Relaxed structures: Fm-3m LaH2(111) on P63/mmc Ru(0001)

4 cells of LaH2(111) on 9 of Ru(0001), with [01-1] along [11-20]; the film is strained by +1.3% and +1.3% in the plane and −0.2% along its normal. The learned potential PET-MAD placed the film on the substrate, for up to three pairs of terminations. DFT then relaxed up to 6 Å on each side of the interface, with the rest of the substrate held and the rest of the film rigid, and the same atoms of each slab alone.

The interface (32 H, 16 La and 54 Ru atoms), relaxed in r2SCAN+rVV10:
102
Lattice="8.0975 0 0 -4.0488 7.0126 0 0 0 38.4" pbc="T T F"
Ru 0.001 1.557 7.366
Ru 2.7 1.557 7.366
Ru 5.399 1.557 7.366
Ru -1.349 3.895 7.366
Ru 1.35 3.895 7.366
Ru 4.05 3.895 7.366
Ru -2.698 6.232 7.366
Ru 0.001 6.232 7.366
Ru 2.7 6.232 7.366
Ru 1.35 0.779 9.418
Ru 4.049 0.779 9.418
Ru 6.748 0.779 9.418
Ru 0 3.117 9.418
Ru 2.699 3.117 9.418
Ru 5.399 3.117 9.418
Ru -1.349 5.455 9.418
Ru 1.35 5.455 9.418
Ru 4.049 5.455 9.418
Ru -0.001 1.557 11.569
Ru 2.699 1.557 11.569
Ru 5.398 1.557 11.569
Ru -1.35 3.895 11.569
Ru 1.349 3.895 11.569
Ru 4.048 3.895 11.569
Ru -2.7 6.232 11.569
Ru -0.001 6.232 11.569
Ru 2.699 6.232 11.569
Ru 1.374 0.77 13.73
Ru 4.075 0.762 13.738
Ru 6.772 0.76 13.734
Ru 0.035 3.095 13.723
Ru 2.718 3.097 13.73
Ru 5.424 3.089 13.72
Ru -1.314 5.443 13.72
Ru 1.377 5.44 13.734
Ru 4.064 5.444 13.724
Ru -1.337 3.887 15.79
Ru 4.05 3.881 15.797
Ru -2.687 6.237 15.797
Ru 5.409 1.536 15.863
Ru 0.007 1.557 15.854
Ru 2.707 1.552 15.855
Ru 1.353 3.887 15.853
Ru 0.023 6.232 15.863
Ru 2.694 6.235 15.863
Ru 1.353 0.745 17.891
Ru -0.027 3.13 17.889
Ru 2.729 3.128 17.891
Ru 5.407 3.147 17.873
Ru -1.373 5.429 17.873
Ru 4.092 5.427 17.872
Ru 4.014 0.797 17.996
Ru 6.81 0.793 18.004
Ru 1.367 5.391 18.004
H 3.615 1.025 19.682
H 7.204 1.013 19.69
H 1.372 4.936 19.689
La 1.361 2.327 20.456
La 5.421 2.365 20.566
La -0.692 5.803 20.566
La 3.433 5.805 20.568
H 1.371 0.092 21.357
H -0.568 3.44 21.359
H 3.301 3.435 21.358
H 1.354 7.005 21.396
H -2.673 4.655 21.79
H 1.363 2.324 23.02
H 5.406 2.3 23.084
H -0.644 5.847 23.084
H 3.367 5.843 23.087
La 1.358 0.006 23.784
La -0.656 3.49 23.783
La 3.368 3.488 23.784
La 1.361 7 23.794
H -0.662 1.155 24.588
H 3.387 1.155 24.588
H -2.686 4.662 24.588
H 1.363 4.662 24.588
H -0.662 3.493 26.235
H 3.387 3.493 26.235
H -2.686 6.999 26.235
H 1.363 6.999 26.235
La -0.66 1.156 27.036
La 3.388 1.156 27.036
La -2.685 4.663 27.036
La 1.364 4.663 27.036
H 1.36 2.324 27.859
H 5.409 2.324 27.859
H -0.664 5.83 27.859
H 3.385 5.83 27.859
H -0.662 1.148 29.519
H 3.386 1.148 29.519
H -2.687 4.654 29.519
H 1.362 4.654 29.519
La 1.365 2.323 30.206
La 5.413 2.323 30.206
La -0.66 5.829 30.206
La 3.389 5.829 30.206
H -0.663 3.489 31.073
H 3.386 3.489 31.073
H -2.687 6.996 31.073
H 1.362 6.996 31.073

The strained slab of Fm-3m LaH2(111) alone (32 H and 16 La atoms), relaxed in r2SCAN+rVV10:
48
Lattice="8.0975 0 0 -4.0488 7.0126 0 0 0 25.6" pbc="T T F"
H 3.371 1.158 7.139
H 7.42 1.158 7.139
H 1.347 4.665 7.139
H 5.396 4.665 7.139
La 1.346 2.328 8.034
La 5.394 2.328 8.034
La -0.679 5.834 8.034
La 3.37 5.834 8.034
H -0.682 3.499 8.704
H 3.367 3.499 8.704
H -2.706 7.005 8.704
H 1.343 7.005 8.704
H 1.343 2.33 10.37
H 5.392 2.33 10.37
H -0.681 5.837 10.37
H 3.367 5.837 10.37
La -0.688 3.503 11.166
La 3.361 3.503 11.166
La -2.712 7.01 11.166
La 1.337 7.01 11.166
H 3.373 1.159 11.974
H 7.421 1.159 11.974
H 1.348 4.666 11.974
H 5.397 4.666 11.974
H -0.676 3.497 13.621
H 3.373 3.497 13.621
H -2.7 7.003 13.621
H 1.348 7.003 13.621
La 3.374 1.16 14.422
La 7.423 1.16 14.422
La 1.35 4.666 14.422
La 5.398 4.666 14.422
H 1.346 2.328 15.245
H 5.395 2.328 15.245
H -0.678 5.834 15.245
H 3.37 5.834 15.245
H 3.372 1.151 16.904
H 7.421 1.151 16.904
H 1.348 4.658 16.904
H 5.396 4.658 16.904
La 1.35 2.326 17.592
La 5.399 2.326 17.592
La -0.674 5.833 17.592
La 3.375 5.833 17.592
H -0.677 3.493 18.458
H 3.372 3.493 18.458
H -2.701 6.999 18.458
H 1.347 6.999 18.458
